Relaxed surfaces of Ir6ZnAl5 (Cmmm)

Miller indices refer to the conventional cell with roughly a = 4.2 Å, b = 12.7 Å, c = 6.0 Å. A slab's termination, or an adsorbate's site, needn't be the most stable one. Unless it was free, the lattice is the bulk crystal's, which may come from another functional.

A (010) slab (10 Al, 12 Ir and 2 Zn atoms), relaxed in RPBE with the first 8 atoms held:
24
Lattice="4.2851 0 0 0 6.072 0 0 0 25.0575" pbc="T T F"
Ir 0 1.525 11.424
Al 2.143 3.036 11.442
Ir 0 4.547 11.424
Al 2.143 0 11.468
Zn 0 0 13.589
Ir 2.143 1.545 13.589
Al 0 3.036 13.589
Ir 2.143 4.527 13.589
Zn 2.143 0 6.878
Al 2.143 3.036 7.118
Ir 0 1.528 7.274
Ir 0 4.544 7.274
Al 0 0 9.273
Al 0 3.036 9.295
Ir 2.143 1.515 9.361
Ir 2.143 4.557 9.361
Al 2.143 0 15.746
Ir 0 1.531 15.71
Ir 0 4.541 15.71
Al 2.143 3.036 15.767
Ir 2.143 1.513 17.793
Ir 2.143 4.559 17.793
Al 0 0 17.973
Al 0 3.036 17.958

A (010) slab with H added as an adsorbate (20 Al, 1 H, 24 Ir and 4 Zn atoms), relaxed in RPBE with the first 32 atoms held:
49
Lattice="4.2851 6.072 0 -4.2851 6.072 0 0 0 25.0575" pbc="T T F"
Zn -2.143 6.072 5.628
Zn 2.143 6.072 5.628
Al -2.143 3.036 5.868
Al 2.143 3.036 5.868
Ir 0 1.528 6.024
Ir 0 4.544 6.024
Ir 0 7.6 6.024
Ir 0 10.616 6.024
Al 0 0 8.023
Al 0 3.036 8.045
Al 0 6.072 8.023
Al 0 9.108 8.045
Ir -2.143 4.557 8.111
Ir 2.143 4.557 8.111
Ir -2.143 7.587 8.111
Ir 2.143 7.587 8.111
Ir 0 1.525 10.174
Al -2.143 3.036 10.192
Al 2.143 3.036 10.192
Ir 0 4.547 10.174
Al -2.143 6.072 10.218
Al 2.143 6.072 10.218
Ir 0 7.597 10.174
Ir 0 10.619 10.174
Zn 0 0 12.339
Al 0 3.036 12.339
Ir -2.143 4.527 12.339
Ir 2.143 4.527 12.339
Zn 0 6.072 12.339
Ir -2.143 7.617 12.339
Ir 2.143 7.617 12.339
Al 0 9.108 12.339
Ir -0.038 1.53 14.46
Al -2.143 3.059 14.531
Ir -0.001 4.54 14.469
Al 2.142 6.048 14.508
Al -2.142 6.088 14.495
Ir 0.038 7.602 14.46
Al -2.142 9.092 14.515
Ir 0 10.613 14.469
Ir -2.143 7.586 16.537
Ir 2.143 4.52 16.55
Ir -2.143 4.598 16.55
Ir 2.142 7.587 16.631
Al -0.013 0.019 16.724
Al -0.012 3.02 16.708
Al 0.012 6.09 16.725
Al 0.011 9.092 16.709
H 2.155 7.58 18.246

A (010) slab with H added as an adsorbate (20 Al, 1 H, 24 Ir and 4 Zn atoms), relaxed in RPBE with the first 32 atoms held:
49
Lattice="4.2851 6.072 0 -4.2851 6.072 0 0 0 25.0575" pbc="T T F"
Al 0 0 5.834
Al 0 3.036 5.85
Al 0 6.072 5.834
Al 0 9.108 5.85
Ir -2.143 4.559 6.015
Ir 2.143 4.559 6.015
Ir -2.143 7.585 6.015
Ir 2.143 7.585 6.015
Al -2.143 3.036 8.041
Al 2.143 3.036 8.041
Ir 0 1.531 8.097
Ir 0 4.541 8.097
Al -2.143 6.072 8.062
Al 2.143 6.072 8.062
Ir 0 7.603 8.097
Ir 0 10.613 8.097
Zn 0 0 10.218
Al 0 3.036 10.218
Ir -2.143 4.527 10.218
Ir 2.143 4.527 10.218
Zn 0 6.072 10.218
Ir -2.143 7.617 10.218
Ir 2.143 7.617 10.218
Al 0 9.108 10.218
Al -2.143 6.072 12.339
Al 2.143 6.072 12.339
Ir 0 1.525 12.384
Al -2.143 3.036 12.366
Al 2.143 3.036 12.366
Ir 0 4.547 12.384
Ir 0 7.597 12.384
Ir 0 10.619 12.384
Ir -2.159 7.587 14.447
Ir 2.182 7.588 14.446
Al 0.002 3.049 14.517
Ir -2.145 4.562 14.453
Ir 2.145 4.554 14.456
Al 0.011 6.083 14.525
Al 0.009 9.096 14.509
Al 0.001 12.129 14.561
Ir -0.012 4.577 16.521
Ir -0.014 7.591 16.519
Ir -0.012 10.57 16.543
Ir -0.026 1.54 16.618
Al 2.115 3.01 16.695
Al 2.144 9.092 16.695
Zn -2.174 6.078 16.929
Zn 2.149 6.072 16.938
H 0.4 1.54 18.186

A (010) slab with H added as an adsorbate (20 Al, 1 H, 24 Ir and 4 Zn atoms), relaxed in RPBE with the first 32 atoms held:
49
Lattice="4.2851 6.072 0 -4.2851 6.072 0 0 0 25.0575" pbc="T T F"
Al 0 0 5.834
Al 0 3.036 5.85
Al 0 6.072 5.834
Al 0 9.108 5.85
Ir -2.143 4.559 6.015
Ir 2.143 4.559 6.015
Ir -2.143 7.585 6.015
Ir 2.143 7.585 6.015
Al -2.143 3.036 8.041
Al 2.143 3.036 8.041
Ir 0 1.531 8.097
Ir 0 4.541 8.097
Al -2.143 6.072 8.062
Al 2.143 6.072 8.062
Ir 0 7.603 8.097
Ir 0 10.613 8.097
Zn 0 0 10.218
Al 0 3.036 10.218
Ir -2.143 4.527 10.218
Ir 2.143 4.527 10.218
Zn 0 6.072 10.218
Ir -2.143 7.617 10.218
Ir 2.143 7.617 10.218
Al 0 9.108 10.218
Al -2.143 6.072 12.339
Al 2.143 6.072 12.339
Ir 0 1.525 12.384
Al -2.143 3.036 12.366
Al 2.143 3.036 12.366
Ir 0 4.547 12.384
Ir 0 7.597 12.384
Ir 0 10.619 12.384
Al 0.001 3.028 14.495
Ir -2.147 4.562 14.452
Ir 2.147 4.56 14.451
Ir -2.147 7.582 14.452
Ir 2.147 7.584 14.451
Al 0.001 9.116 14.495
Al 0.001 6.072 14.551
Al 4.283 6.072 14.552
Ir -0.003 4.488 16.519
Ir -0.003 7.656 16.519
Ir -0.008 1.525 16.589
Ir -0.008 10.619 16.589
Al -2.147 3.041 16.72
Al 2.139 3.031 16.72
Zn -2.066 6.072 16.911
Zn 2.075 6.072 16.902
H -4.14 6.072 17.588

A (010) slab with OH added as an adsorbate (20 Al, 1 H, 24 Ir, 1 O and 4 Zn atoms), relaxed in RPBE with the first 32 atoms held:
50
Lattice="4.2851 6.072 0 -4.2851 6.072 0 0 0 25.0575" pbc="T T F"
Zn -2.143 6.072 5.628
Zn 2.143 6.072 5.628
Al -2.143 3.036 5.868
Al 2.143 3.036 5.868
Ir 0 1.528 6.024
Ir 0 4.544 6.024
Ir 0 7.6 6.024
Ir 0 10.616 6.024
Al 0 0 8.023
Al 0 3.036 8.045
Al 0 6.072 8.023
Al 0 9.108 8.045
Ir -2.143 4.557 8.111
Ir 2.143 4.557 8.111
Ir -2.143 7.587 8.111
Ir 2.143 7.587 8.111
Ir 0 1.525 10.174
Al -2.143 3.036 10.192
Al 2.143 3.036 10.192
Ir 0 4.547 10.174
Al -2.143 6.072 10.218
Al 2.143 6.072 10.218
Ir 0 7.597 10.174
Ir 0 10.619 10.174
Zn 0 0 12.339
Al 0 3.036 12.339
Ir -2.143 4.527 12.339
Ir 2.143 4.527 12.339
Zn 0 6.072 12.339
Ir -2.143 7.617 12.339
Ir 2.143 7.617 12.339
Al 0 9.108 12.339
Ir -0.01 1.523 14.527
Al -2.144 3.042 14.504
Ir -0.003 4.53 14.46
Al -2.141 6.076 14.478
Al 2.139 6.062 14.483
Ir 0.018 7.603 14.457
Al -2.142 9.1 14.5
Ir -0.003 10.618 14.461
Ir 2.132 4.546 16.533
Ir -2.153 4.569 16.532
Ir -2.071 7.582 16.519
Ir 2 7.585 16.511
Al -0.002 3.045 16.743
Al -0.018 6.04 16.732
Al -0.019 9.138 16.716
Al -0.003 12.134 16.759
O -0.472 1.521 18.019
H -0.771 1.527 18.948

A (010) slab with OH added as an adsorbate (20 Al, 1 H, 24 Ir, 1 O and 4 Zn atoms), relaxed in RPBE with the first 32 atoms held:
50
Lattice="4.2851 6.072 0 -4.2851 6.072 0 0 0 25.0575" pbc="T T F"
Al 0 0 5.834
Al 0 3.036 5.85
Al 0 6.072 5.834
Al 0 9.108 5.85
Ir -2.143 4.559 6.015
Ir 2.143 4.559 6.015
Ir -2.143 7.585 6.015
Ir 2.143 7.585 6.015
Al -2.143 3.036 8.041
Al 2.143 3.036 8.041
Ir 0 1.531 8.097
Ir 0 4.541 8.097
Al -2.143 6.072 8.062
Al 2.143 6.072 8.062
Ir 0 7.603 8.097
Ir 0 10.613 8.097
Zn 0 0 10.218
Al 0 3.036 10.218
Ir -2.143 4.527 10.218
Ir 2.143 4.527 10.218
Zn 0 6.072 10.218
Ir -2.143 7.617 10.218
Ir 2.143 7.617 10.218
Al 0 9.108 10.218
Al -2.143 6.072 12.339
Al 2.143 6.072 12.339
Ir 0 1.525 12.384
Al -2.143 3.036 12.366
Al 2.143 3.036 12.366
Ir 0 4.547 12.384
Ir 0 7.597 12.384
Ir 0 10.619 12.384
Ir -2.153 7.588 14.435
Al -0.001 3.044 14.502
Ir -2.153 4.547 14.489
Ir 2.168 4.563 14.451
Al 0.005 6.056 14.495
Ir 2.14 7.599 14.463
Al 0.002 9.107 14.5
Al 4.278 6.069 14.553
Ir -0.024 1.553 16.535
Ir 0.009 4.57 16.51
Ir -0.031 7.553 16.479
Ir -0.107 10.553 16.547
Al 2.098 3.017 16.663
Al -2.118 3.031 16.823
Zn -2.179 6.098 16.836
Zn 2.132 6.088 16.931
O 1.347 9.967 18.269
H 0.822 9.426 18.885

A (010) slab with OH added as an adsorbate (20 Al, 1 H, 24 Ir, 1 O and 4 Zn atoms), relaxed in RPBE with the first 32 atoms held:
50
Lattice="4.2851 6.072 0 -4.2851 6.072 0 0 0 25.0575" pbc="T T F"
Al 0 0 5.834
Al 0 3.036 5.85
Al 0 6.072 5.834
Al 0 9.108 5.85
Ir -2.143 4.559 6.015
Ir 2.143 4.559 6.015
Ir -2.143 7.585 6.015
Ir 2.143 7.585 6.015
Al -2.143 3.036 8.041
Al 2.143 3.036 8.041
Ir 0 1.531 8.097
Ir 0 4.541 8.097
Al -2.143 6.072 8.062
Al 2.143 6.072 8.062
Ir 0 7.603 8.097
Ir 0 10.613 8.097
Zn 0 0 10.218
Al 0 3.036 10.218
Ir -2.143 4.527 10.218
Ir 2.143 4.527 10.218
Zn 0 6.072 10.218
Ir -2.143 7.617 10.218
Ir 2.143 7.617 10.218
Al 0 9.108 10.218
Al -2.143 6.072 12.339
Al 2.143 6.072 12.339
Ir 0 1.525 12.384
Al -2.143 3.036 12.366
Al 2.143 3.036 12.366
Ir 0 4.547 12.384
Ir 0 7.597 12.384
Ir 0 10.619 12.384
Ir 2.138 4.568 14.435
Ir -2.147 7.575 14.435
Al -0.001 3.036 14.49
Ir -2.13 4.541 14.482
Al -4.282 6.071 14.528
Al 0.003 6.073 14.528
Ir 2.155 7.603 14.482
Al -0.004 9.108 14.506
Ir 0.127 1.551 16.509
Ir 0.127 4.521 16.509
Ir 0.006 7.579 16.526
Ir 0.006 10.637 16.526
Al -2.051 9.108 16.655
Al 2.039 9.108 16.776
Zn -2.094 6.044 16.884
Zn 2.191 6.1 16.884
O -1.141 3.036 18.213
H -1.308 3.036 19.169
